Relaxed structures: amorphous SiO2/HfO2 with an oxide layer of 75% Te and 25% B

Each slab has the added oxide between SiO2 below and HfO2 above. Learned potentials melted, quenched and relaxed it. DFT then relaxed only its middle, for up to 12 steps.

A slab (B2Hf24O111Si24Te6), relaxed in r2SCAN:
167
Lattice="10.5 0 0 0 10.5 0 0 0 30" pbc="T T F"
O 9.98 6.447 5.288
O 8.835 9.25 5.309
O 1.002 4.284 5.635
O 8.344 1.584 5.716
Si 9.176 7.733 5.927
O 8.813 4.104 6.03
O 4.013 0.08 6.09
O 3.7 4.014 6.052
Si 10.143 5.045 6.129
O 7.734 7.048 6.119
O 5.351 8.254 6.083
Si 8.335 0.041 6.238
O 2.123 1.965 6.155
O 6.27 3.27 6.3
Si 2.203 3.553 6.46
O 1.362 9.98 6.514
Si 7.845 2.907 6.551
O 6.756 10.362 6.577
Si 2.582 0.539 6.742
O 5.545 5.747 6.67
Si 5.262 9.753 6.706
Si 6.294 7.138 6.8
Si 5.084 4.227 6.868
O 10.095 8.07 7.223
O 9.394 0.018 7.493
Si 0.196 9.522 7.579
O 10.331 5.324 7.731
O 1.98 3.914 8.048
O 7.871 2.614 8.166
O 2.798 0.661 8.342
O 6.611 7.559 8.347
O 4.989 9.603 8.293
O 4.756 4.007 8.438
Si 0.583 4.335 8.778
O 10.26 2.956 8.95
O 4.312 6.816 8.997
O 0.914 9.46 9.028
Si 5.293 8.157 9.076
Si 8.789 2.591 9.488
Si 4.659 5.266 9.5
Si 2.1 10.449 9.62
O 8.772 1.163 10.243
O 0.62 5.017 10.239
O 6.092 5.28 10.202
O 8.267 3.761 10.467
O 3.019 9.408 10.458
O 1.776 1.192 10.602
O 3.557 4.937 10.601
O 5.491 8.55 10.627
O 8.684 9.035 10.718
O 8.128 6.384 11.033
Si 7.388 4.95 11.085
Si 8.672 0.029 11.381
Si 4.259 9.229 11.459
O 0.015 7.212 11.558
Si 8.954 7.663 11.553
Si 0.415 5.626 11.748
O 4.728 0.174 11.998
Si 1.899 1.926 12.044
Si 3.186 4.64 12.133
O 3.093 3.019 12.232
O 9.998 0.076 12.339
O 7.343 0.258 12.253
O 0.547 2.648 12.425
O 6.85 4.486 12.538
O 1.859 5.476 12.458
O 3.923 8.153 12.646
O 9.875 5 12.816
Si 5.95 0.573 12.992
O 8.441 8.039 13.046
O 2.143 0.673 13.124
O 4.254 5.253 13.215
O 5.814 2.123 13.408
Te 5.246 6.882 13.361
Si 6.887 3.333 13.715
O 8.332 2.671 13.772
Te 0.586 10.357 13.874
Hf 10.165 3.407 14.069
B 8.684 7.516 14.292
O 5.825 10.024 14.25
O 0.017 1.304 14.857
O 7.735 6.736 14.859
O 9.833 7.857 14.946
O 6.505 4.101 15.087
O 4.835 7.293 15.081
O 1.222 3.925 15.293
Te 4.835 9.507 15.845
O 9.292 4.18 15.953
Hf 7.635 5.306 16.206
O 6.5 8.907 16.577
O 1.187 9.72 16.642
O 5.268 0.63 16.724
Hf 10.445 8.112 16.808
Hf 0.599 4.72 16.946
Te 3.7 3.018 16.968
O 2.508 1.489 17.117
O 1.42 6.695 17.067
Te 7.331 0.021 17.364
O 9.367 6.258 17.424
O 8.962 9.44 17.425
Te 0.74 0.887 17.508
O 2.596 4.365 17.593
O 6.369 5.555 17.673
O 4.081 7.69 18.312
O 0.303 3.194 18.389
O 4.502 2.854 18.633
O 0.305 8.087 18.903
Hf 2.376 6.966 18.995
O 6.636 10.053 19.034
Hf 5.56 6.629 19.167
O 7.576 7.401 19.184
O 1.143 0.29 19.27
O 7.939 1.925 19.277
Hf 9.393 6.553 19.424
O 0.831 5.574 19.569
O 3.681 5.654 19.839
B 8.813 1.344 20.137
Hf 0.472 3.75 20.27
O 9.002 4.813 20.287
O 6.021 4.924 20.265
O 9.072 0.026 20.375
Hf 4.156 3.775 20.423
Hf 7.387 3.56 20.496
Hf 7.434 8.936 20.465
Hf 0.494 9.309 20.491
O 2.276 3.014 20.819
O 2.051 8.05 20.755
O 5.835 7.854 20.926
O 9.418 2.345 20.951
O 5.723 2.533 21.023
O 9.328 7.986 20.965
O 0.514 3.845 22.587
O 4.012 3.843 22.591
O 7.517 3.848 22.593
O 0.518 9.094 22.6
O 4.027 9.097 22.598
O 7.523 9.099 22.603
O 0.519 1.32 22.782
O 4.019 1.321 22.788
O 7.519 1.324 22.794
O 0.519 6.573 22.786
O 4.019 6.574 22.786
O 7.518 6.575 22.793
Hf 2.268 2.439 23.072
Hf 5.768 2.439 23.079
Hf 9.27 2.439 23.076
Hf 2.269 7.69 23.081
Hf 5.77 7.691 23.085
Hf 9.27 7.693 23.086
Hf 0.516 5.103 24.171
Hf 4.015 5.104 24.172
Hf 7.517 5.104 24.177
Hf 0.521 10.357 24.178
Hf 4.02 10.355 24.18
Hf 7.52 10.357 24.184
O 2.265 3.814 24.541
O 5.766 3.814 24.546
O 9.267 3.815 24.545
O 2.272 9.065 24.55
O 2.267 1.007 24.604
O 5.767 1.007 24.608
O 9.274 1.008 24.605
O 2.267 6.253 24.602
O 5.764 6.253 24.608
O 9.269 6.254 24.606
O 5.771 9.067 24.555
O 9.271 9.066 24.558

A slab (B2Hf24O111Si24Te6), relaxed in r2SCAN:
167
Lattice="10.5 0 0 0 10.5 0 0 0 30" pbc="T T F"
O 6.786 10.088 5.392
O 1.712 0.873 5.52
O 9.535 0.22 5.597
O 4.285 0.281 5.585
O 4.627 8.132 5.651
O 3.583 2.873 5.944
O 4.343 5.45 5.899
O 7.779 2.079 5.951
O 2.183 6.984 5.967
Si 5.308 9.598 6.003
Si 8.001 0.454 6.13
Si 3.167 1.306 6.153
Si 0.483 0.132 6.332
O 9.868 6.897 6.276
Si 3.774 6.914 6.363
O 8.024 4.979 6.543
O 0.832 9.074 6.605
Si 4.42 4.039 6.727
Si 0.841 7.464 6.754
Si 7.532 3.424 6.875
O 5.934 3.531 6.933
Si 8.569 6.41 7.166
O 7.524 7.674 7.407
O 5.565 9.463 7.6
O 7.997 10.326 7.659
O 0.487 0.898 7.779
O 3.092 1.121 7.758
O 3.866 6.94 8.007
O 8.294 2.97 8.226
O 3.903 4.361 8.241
Si 7.041 9.083 8.161
O 1.005 6.893 8.278
Si 1.804 0.98 8.723
O 9.058 6.115 8.676
Si 3.947 5.738 9.114
Si 10.444 6.43 9.414
O 6.229 2.515 9.607
O 1.663 2.278 9.682
O 6.887 8.563 9.69
O 1.882 10.178 9.662
Si 7.85 2.742 9.773
O 5.385 6.18 9.825
O 0.435 5.1 10.179
O 8.468 1.375 10.347
O 2.933 5.63 10.33
O 10.285 7.66 10.423
Te 4.826 1.618 10.475
Si 6.298 7.3 10.615
O 8.139 3.929 10.825
O 4.019 9.623 10.968
Si 1.679 5.164 11.244
O 7.533 6.436 11.24
Si 2.494 10.014 11.175
Si 1.494 2.246 11.311
O 5.878 0.529 11.53
O 9.578 9.846 11.504
Si 9.237 0.894 11.685
Si 10.479 8.529 11.747
O 2.524 1.066 11.792
O 0.042 1.826 11.797
O 4.696 3.058 11.754
O 1.927 3.679 11.865
O 5.587 8.017 11.857
Si 7.918 5.059 11.977
O 1.503 9.055 11.985
Si 5.2 9.551 12.316
O 1.382 6.202 12.397
O 9.207 5.233 12.933
O 6.715 4.517 12.975
O 8.461 1.113 13.072
O 9.966 7.821 13.107
O 4.021 9.823 13.441
O 6.529 9.755 13.364
Te 5.26 3.486 13.542
Si 7.183 0.598 13.918
O 6.201 1.924 13.972
Te 0.012 6.185 14.005
O 4.3 5.719 14.114
O 1.431 0.755 14.94
O 10.417 3.919 15.136
Te 0.25 9.827 15.104
Hf 3.311 10.235 15.224
O 7.627 0.334 15.449
B 4.272 5.811 15.362
O 1.802 8.758 15.357
O 3.729 1.751 15.469
O 9.467 7.052 15.49
B 10.237 2.979 15.927
O 5.195 9.915 16.128
O 4.313 5.777 16.633
Si 6.747 10.033 16.577
O 9.99 2.015 16.729
O 10.133 9.785 16.92
O 7.466 8.707 17.091
Te 4.286 1.675 17.325
Hf 9.34 7.695 17.316
O 3.004 0.191 17.487
O 6.834 0.527 17.962
O 3.275 3.207 18.054
O 6.161 3.611 18.064
O 0.539 6.931 18.192
O 8.272 6.425 18.307
Hf 4.637 4.85 18.449
Hf 10.051 0.987 18.503
O 0.884 9.988 19.145
O 0.906 2.373 19.185
O 8.704 2.478 19.27
O 8.775 9.788 19.31
O 4.222 1.134 19.452
O 5.833 6.098 19.484
O 3.202 6.031 19.566
Te 6.881 9.834 19.553
Hf 2.892 10.059 19.552
Hf 6.724 2.835 19.772
O 4.287 8.685 19.826
Hf 0.956 6.338 19.956
Hf 2.969 2.7 20.213
O 4.737 3.672 20.228
O 9.865 5 20.211
Hf 8.099 6.213 20.203
O 9.722 7.546 20.493
Hf 10.185 3.023 20.644
O 6.889 0.902 20.699
Hf 4.567 6.972 20.662
O 10.016 0.948 20.823
Hf 10.341 9.438 20.787
O 2.252 0.919 20.948
O 1.693 4.226 20.881
O 7.34 4.371 20.864
O 6.964 7.864 20.918
O 1.706 8.14 20.858
O 3.352 2.698 22.5
O 8.603 2.694 22.497
O 3.352 6.196 22.499
O 8.601 6.192 22.497
O 3.352 9.695 22.5
O 8.601 9.692 22.498
O 0.824 2.694 22.696
O 6.074 2.693 22.694
O 0.824 6.195 22.694
O 6.073 6.193 22.693
O 0.824 9.695 22.695
O 6.073 9.693 22.693
Hf 1.936 0.945 22.983
Hf 7.186 0.943 22.979
Hf 1.937 4.447 22.983
Hf 7.187 4.443 22.98
Hf 1.938 7.945 22.982
Hf 7.186 7.944 22.98
Hf 4.601 2.693 24.085
Hf 9.849 2.693 24.083
Hf 4.6 6.193 24.083
Hf 9.849 6.193 24.083
Hf 4.6 9.693 24.084
Hf 9.85 9.692 24.084
O 0.495 0.943 24.507
O 3.303 0.947 24.458
O 5.745 0.943 24.506
O 8.552 0.946 24.455
O 0.493 4.444 24.505
O 3.303 4.45 24.459
O 5.745 4.442 24.505
O 8.553 4.445 24.456
O 0.495 7.944 24.507
O 3.303 7.946 24.458
O 5.746 7.943 24.503
O 8.552 7.944 24.455

A slab (B2Hf24O111Si24Te6), relaxed in r2SCAN:
167
Lattice="10.5 0 0 0 10.5 0 0 0 29" pbc="T T F"
O 10.209 9.089 5.115
O 7.659 10.104 5.106
O 9.969 1.146 5.203
O 5.818 1.536 5.22
O 5.078 9.391 5.18
O 4.571 6.675 5.296
O 2.568 8.235 5.316
O 1.618 2.688 5.466
Si 9.177 10.267 5.636
Si 6.171 0 5.681
O 4.926 4.071 5.667
O 2.42 5.132 5.707
Si 4.148 8.184 5.77
Si 1.2 8.951 5.83
O 1.77 10.483 5.841
O 7.561 3.459 5.855
Si 0.911 1.338 5.972
Si 6.017 2.934 6.06
Si 4.015 5.354 6.085
Si 1.333 4.062 6.3
O 10.188 4.301 6.307
Si 8.727 3.839 6.944
O 0.701 8.116 7.134
O 6.209 0.022 7.311
O 9.097 10.41 7.276
O 4.386 8.223 7.392
O 0.667 1.459 7.571
O 5.759 2.565 7.63
O 4.184 5.686 7.693
O 1.819 3.884 7.822
O 8.077 5.046 7.805
O 8.884 2.545 7.918
Si 9.695 1.157 8.162
Si 5.887 1.155 8.421
Si 4.749 7.035 8.453
O 4.32 0.574 8.726
O 6.361 6.863 8.663
Si 0.97 7.788 8.668
O 1.457 6.273 8.986
Si 7.321 5.626 9.105
O 2.093 9.157 9.068
Si 1.501 4.641 9.222
O 10.143 8.225 9.46
Si 3.14 10.362 9.609
O 9.45 0.735 9.697
O 6.856 1.094 9.7
O 0.083 4.158 9.804
O 6.381 4.52 9.805
O 4.021 7.214 9.876
O 8.435 6.07 10.174
O 2.412 1.205 10.313
O 4.591 2.717 10.298
O 2.479 4.03 10.36
Si 8.205 1.398 10.544
O 8.576 2.957 10.567
O 3.983 9.683 10.819
Si 3.076 2.589 10.852
Si 5.63 3.755 10.973
Si 9.769 8.534 11.002
Si 9.964 3.503 11.159
Si 4.22 8.141 11.198
O 8.173 8.742 11.257
O 5.73 7.918 11.646
O 0.127 9.729 11.614
Si 8.96 6.089 11.711
O 10.164 7.175 11.811
O 6.536 2.775 11.879
O 0.289 2.372 11.962
O 4.888 4.818 11.962
O 8.281 0.885 12.116
O 9.61 4.709 12.175
O 3.097 7.828 12.353
Si 7.142 8.082 12.366
O 3.192 2.669 12.517
O 7.738 6.569 12.648
Hf 0.053 0.617 12.903
Te 6.859 1.783 13.45
Te 3.866 4.212 13.508
O 1.872 10.482 13.562
O 6.985 8.879 13.712
O 8.37 2.857 13.854
Te 2.822 8.891 13.983
O 4.53 9.531 13.99
O 5.466 3.377 14.21
O 9.535 0.035 14.507
B 8.587 3.838 14.81
O 5.596 6.435 14.929
O 9.938 4.114 14.997
B 8.451 10.34 15.345
Hf 5.978 8.276 15.404
O 7.676 4.543 15.468
O 7.681 0.948 15.626
O 1.563 5.687 15.645
O 3.731 4.244 15.75
Te 10.245 5.901 15.749
O 8.131 9.137 15.932
Hf 5.723 4.721 16.02
Te 0.687 1.949 16.254
O 4.155 8.384 16.352
O 9.531 2.282 17.018
O 0.979 0.405 17.21
O 6.179 3.098 17.347
O 6.616 7.496 17.259
O 1.316 3.314 17.404
Hf 2.753 4.919 17.44
O 10.053 5.495 17.541
O 4.837 5.54 17.696
Te 2.872 8.638 17.719
O 6.453 10.33 17.683
Hf 7.616 1.647 17.781
O 10.143 8.569 17.84
Hf 8.107 8.78 18.009
O 2.138 6.718 18.112
O 3.49 10.444 18.34
O 8.799 0.117 18.744
O 3.441 3.719 18.884
Hf 5.819 6.867 19.037
O 4.206 8.166 19.022
O 8.469 2.921 19.1
O 8.525 7.121 19.115
Hf 0.225 10.3 19.078
Hf 10.355 3.334 19.177
Hf 5.303 3.5 19.195
Hf 10.494 6.919 19.16
Hf 5.208 10.23 19.236
O 6.09 1.603 19.589
O 0.817 1.646 19.681
O 0.795 5.057 19.72
O 6.553 8.683 19.731
O 6.364 5.091 19.763
O 1.144 8.622 19.787
O 5.14 3.356 21.374
O 10.389 3.354 21.37
O 5.143 6.854 21.373
O 10.394 6.857 21.373
O 5.143 10.357 21.375
O 10.392 10.358 21.373
O 2.418 3.356 21.572
O 7.668 3.355 21.57
O 2.421 6.854 21.571
O 7.671 6.855 21.568
O 2.421 10.356 21.571
O 7.669 10.355 21.577
Hf 1.307 1.604 21.856
Hf 6.557 1.605 21.859
Hf 1.307 5.105 21.857
Hf 6.557 5.105 21.857
Hf 1.309 8.605 21.857
Hf 6.558 8.605 21.858
Hf 3.893 3.355 22.961
Hf 9.144 3.354 22.957
Hf 3.895 6.853 22.96
Hf 9.143 6.854 22.958
Hf 3.894 10.355 22.959
Hf 9.147 10.354 22.961
O 5.191 1.607 23.332
O 10.442 1.606 23.33
O 5.19 5.104 23.33
O 10.44 5.104 23.328
O 5.191 8.603 23.331
O 10.441 8.606 23.329
O 2.749 1.605 23.383
O 8.001 1.607 23.385
O 2.748 5.106 23.386
O 7.999 5.105 23.381
O 2.751 8.606 23.382
O 8 8.602 23.384

A slab (B2Hf24O111Si24Te6), relaxed in r2SCAN:
167
Lattice="10.5 0 0 0 10.5 0 0 0 30" pbc="T T F"
O 7.376 3.233 5.132
O 6.539 0.26 5.54
Si 7.037 1.801 5.917
O 9.09 5.178 6.032
O 6.461 5.6 6.086
Si 7.638 4.477 6.173
O 8.537 1.467 6.445
O 4.227 7.091 6.546
O 10.352 9.984 6.502
O 6.605 8.215 6.605
O 0.634 2.072 6.725
O 5.668 2.308 6.657
O 10.481 7.232 6.76
Si 6.073 9.755 6.757
Si 5.798 6.813 6.915
O 4.453 9.65 6.894
Si 9.944 0.983 7.032
O 2.06 8.692 7.027
O 3.15 3.108 7.122
O 0.946 4.693 7.134
Si 10.15 5.696 7.158
Si 0.469 8.68 7.277
Si 3.575 8.362 7.364
Si 1.544 3.213 7.463
O 7.687 3.846 7.671
Si 4.573 2.698 7.783
O 6.627 10.364 8.172
O 5.784 6.479 8.523
O 9.738 0.863 8.632
O 4.537 1.378 8.739
O 5.279 3.87 8.698
O 9.519 5.755 8.651
O 0.088 8.867 8.86
O 3.736 7.984 8.953
O 1.504 2.949 9.051
Si 6.876 3.673 9.056
Si 5.978 0.838 9.304
O 6.958 2.11 9.584
Si 4.639 6.78 9.674
Si 10.312 10.276 9.705
O 7.66 4.666 10.105
O 3.759 5.461 10.073
Si 8.961 5.683 10.138
O 1.075 0.641 10.357
Si 1.517 2.256 10.488
O 5.515 10.402 10.524
O 8.556 7.162 10.654
O 2.967 2.873 10.928
O 9.257 9.757 10.854
O 10.237 5.275 11.063
O 5.371 7.189 11.071
Si 3.736 4.294 11.238
O 0.438 2.822 11.554
O 5.251 3.732 11.584
Si 8.696 8.43 11.643
Si 4.758 0.089 11.938
O 3.177 0.524 12.011
Si 10.438 4.2 12.261
O 7.241 8.553 12.34
O 3.068 4.938 12.538
Si 5.741 7.925 12.473
O 4.732 9.159 12.639
O 5.615 1.203 12.675
O 8.9 3.99 12.708
Si 5.491 2.79 12.904
O 9.762 8.239 12.888
B 7.787 4.114 13.434
O 6.965 3.057 13.467
Te 2.094 0.326 13.586
O 0.738 4.592 13.599
O 4.332 3.06 13.948
O 5.518 7.115 13.856
O 1.795 2.068 14.087
O 7.542 5.194 14.253
Hf 2.742 4.183 14.354
Te 9.839 7.339 14.602
O 3.479 10.363 14.736
O 3.595 5.857 15.142
Si 4.857 6.841 15.333
O 8.226 7.979 15.416
O 0.541 8.424 15.423
Te 9.841 3.292 15.588
Si 7.151 4.986 15.847
O 6.329 9.93 16.02
O 1.104 3.728 16.103
O 6.271 3.671 16.085
O 6.156 6.23 16.251
O 4.39 8.08 16.299
B 5.123 3.002 16.422
O 3.846 3.522 16.365
O 8.719 4.709 16.418
Hf 4.369 10.192 16.561
O 9.41 1.954 16.822
Te 7.924 9.428 16.789
O 2.79 1.098 16.941
O 5.338 1.771 17.003
Te 1.071 0.198 17.058
O 2.379 9.26 17.498
Hf 2.441 3.042 17.761
Te 2.466 7.333 18.002
O 7.311 8.277 18.15
O 0.925 1.711 18.357
O 10.375 10.007 18.445
O 1.453 4.541 18.585
O 4.416 5.454 18.581
O 4.735 10.398 18.563
O 7.632 0.279 18.708
O 7.415 5.479 18.685
O 7.654 2.72 18.841
Hf 5.946 6.727 18.913
Hf 9.348 1.611 18.974
Hf 5.876 1.683 19.07
O 3.858 7.851 19.149
O 3.799 2.714 19.213
O 1.17 7.546 19.361
O 9.766 3.258 20.064
Hf 7.733 4.288 20.195
Hf 4.249 4.412 20.271
Hf 0.548 4.835 20.306
Hf 0.432 9.278 20.309
Hf 7.644 9.399 20.272
Hf 4.266 9.521 20.287
O 5.989 8.271 20.364
O 5.921 3.177 20.464
O 9.239 8.326 20.492
O 2.364 10.173 20.606
O 9.448 0.419 20.705
O 5.895 5.671 20.744
O 5.875 0.379 20.755
O 9.323 5.655 20.79
O 2.463 5.375 20.854
O 0.653 4.392 22.415
O 4.147 4.393 22.414
O 7.65 4.397 22.409
O 0.647 9.643 22.412
O 4.156 9.645 22.41
O 7.646 9.645 22.412
O 0.649 1.668 22.612
O 4.152 1.668 22.605
O 7.65 1.673 22.596
O 0.652 6.918 22.607
O 4.15 6.92 22.603
O 7.649 6.921 22.605
Hf 2.399 0.556 22.895
Hf 5.902 0.553 22.894
Hf 9.397 0.555 22.896
Hf 2.401 5.803 22.9
Hf 5.899 5.805 22.895
Hf 9.4 5.807 22.895
Hf 0.65 3.141 23.999
Hf 4.152 3.138 23.997
Hf 7.65 3.139 23.991
Hf 0.65 8.389 23.995
Hf 4.151 8.389 23.995
Hf 7.649 8.39 23.996
O 2.402 1.99 24.423
O 5.904 1.988 24.42
O 9.395 1.992 24.422
O 2.399 4.431 24.373
O 5.898 4.43 24.365
O 9.398 4.433 24.366
O 2.402 7.242 24.423
O 5.899 7.239 24.422
O 9.4 7.241 24.421
O 2.4 9.682 24.364
O 5.899 9.682 24.37
O 9.395 9.683 24.367

A slab (B2Hf24O111Si24Te6), relaxed in r2SCAN:
167
Lattice="10.5 0 0 0 10.5 0 0 0 30" pbc="T T F"
O 6.931 1.698 5.331
O 6.355 4.455 5.56
O 7.755 9.486 5.555
O 8.863 3.273 5.68
O 6.727 7.056 5.83
O 9.401 7.14 5.918
Si 7.271 3.165 5.975
Si 6.895 0.259 6.132
O 5.298 10.439 6.135
O 0.881 2.665 6.168
O 4.234 6.1 6.245
Si 8.002 7.991 6.217
Si 5.842 5.8 6.376
O 1.516 6.285 6.383
O 3.029 1.208 6.753
Si 10.006 3.238 6.817
O 3.01 3.944 6.775
Si 10.464 6.344 6.924
Si 2.876 5.554 6.969
Si 2.219 2.569 7.087
Si 4.367 0.51 7.338
O 10.113 4.796 7.263
O 7.133 3.147 7.588
O 7.339 0.576 7.691
O 8.03 8.326 7.801
O 6.109 5.636 7.963
O 9.803 2.257 8.135
O 5.075 1.674 8.241
O 10.271 7.116 8.348
O 4.183 9.731 8.3
Si 6.678 1.872 8.458
O 2.779 5.827 8.568
O 1.797 2.549 8.667
O 0.919 0.085 8.998
Si 0.479 1.673 9.041
Si 8.895 7.682 9.006
Si 6.277 6.336 9.409
O 5.263 7.64 9.549
O 7.865 6.58 9.571
O 3.335 5.043 9.67
Si 4.394 9.001 9.726
O 7.203 2.103 9.975
O 2.817 8.887 10.219
O 9.223 8.508 10.29
Si 1.72 10.072 10.35
O 0.065 2.051 10.534
O 6.022 5.285 10.583
O 5.103 9.965 10.817
O 2.372 0.941 10.999
O 8.604 0.262 11.121
Si 2.8 4.831 11.282
Si 7.723 1.572 11.424
O 0.603 9.642 11.428
O 1.844 3.566 11.529
Si 9.498 9.489 11.494
Si 1.323 2.065 11.558
O 4.156 4.408 12.031
Si 5.568 5.197 12.118
O 2.127 6.047 12.147
Si 5.355 0 12.344
O 6.402 1.22 12.281
O 8.654 2.449 12.454
O 5.243 6.753 12.568
O 0.68 1.572 12.947
O 6.627 4.403 13.008
O 9.134 8.994 12.975
O 6.106 9.262 13.14
O 4.083 0.423 13.221
Si 9.704 1.868 13.567
Si 1.853 6.308 13.744
Te 2.534 9.513 13.659
O 1.325 7.788 14.052
Te 5.125 7.898 14.093
B 8.827 9.679 14.123
O 9.093 0.531 14.246
O 0.939 5.162 14.467
O 3.289 6.276 14.633
O 10.015 2.996 14.678
O 2.269 2.974 14.901
O 5.107 3.227 14.883
Te 6.938 3.898 14.921
O 8.223 8.964 15.095
Si 0.843 3.738 15.275
O 6.577 5.698 15.254
O 2.213 10.272 15.266
Te 3.769 2.15 15.753
B 7.861 8.911 16.413
Te 2.819 6.656 16.576
O 6.883 7.999 16.791
O 0.631 3.81 16.854
O 3.628 8.284 16.918
O 4.297 5.691 17.043
O 7.245 4.053 17.088
O 3.748 3.19 17.234
Hf 6.345 5.973 17.313
O 8.385 9.624 17.433
Te 0.56 8.976 18.539
O 7.797 6.389 18.632
O 9.14 2.141 18.814
Hf 0.46 3.303 18.795
O 5.651 9.849 18.803
O 2.32 9.986 18.792
O 2.169 2.13 18.932
O 5.663 4.69 18.92
O 5.486 7.323 18.892
O 1.885 7.541 18.934
Hf 7.351 8.553 18.907
O 5.731 2.233 19.076
Hf 3.978 8.787 19.125
Hf 7.464 3.535 19.187
Hf 3.899 3.473 19.291
O 1.953 4.645 19.265
O 9.509 8.028 19.259
O 9.592 4.59 19.465
O 0.275 10.165 20.07
O 7.642 10.18 20.245
Hf 5.783 0.737 20.368
Hf 2.214 0.83 20.41
Hf 9.028 6.271 20.385
Hf 9.158 0.992 20.465
Hf 5.724 6.031 20.492
Hf 2.231 6.189 20.503
O 3.977 10.208 20.631
O 3.964 4.962 20.718
O 7.387 4.86 20.757
O 3.828 7.516 20.834
O 0.428 2.149 20.885
O 3.848 2.199 20.898
O 7.483 2.171 20.911
O 7.327 7.51 20.908
O 0.413 6.882 21.02
O 2.155 0.991 22.58
O 5.658 0.991 22.58
O 9.153 0.985 22.577
O 2.149 6.24 22.578
O 5.656 6.242 22.575
O 9.158 6.235 22.576
O 2.156 3.516 22.769
O 5.655 3.517 22.766
O 9.155 3.511 22.772
O 2.155 8.766 22.769
O 5.655 8.768 22.767
O 9.157 8.762 22.769
Hf 0.405 2.397 23.061
Hf 3.905 2.4 23.061
Hf 7.404 2.398 23.062
Hf 0.404 7.646 23.062
Hf 7.404 7.649 23.057
Hf 3.903 7.652 23.058
Hf 2.155 4.984 24.16
Hf 5.655 4.985 24.157
Hf 9.155 4.983 24.16
Hf 2.155 10.233 24.162
Hf 5.656 10.234 24.16
Hf 9.155 10.231 24.16
O 0.403 1.023 24.532
O 3.905 1.025 24.532
O 7.405 1.025 24.536
O 0.402 6.273 24.537
O 3.903 6.276 24.528
O 7.404 6.276 24.528
O 0.406 3.832 24.587
O 3.906 3.835 24.586
O 7.402 3.835 24.587
O 0.406 9.082 24.588
O 3.906 9.083 24.588
O 7.404 9.083 24.584
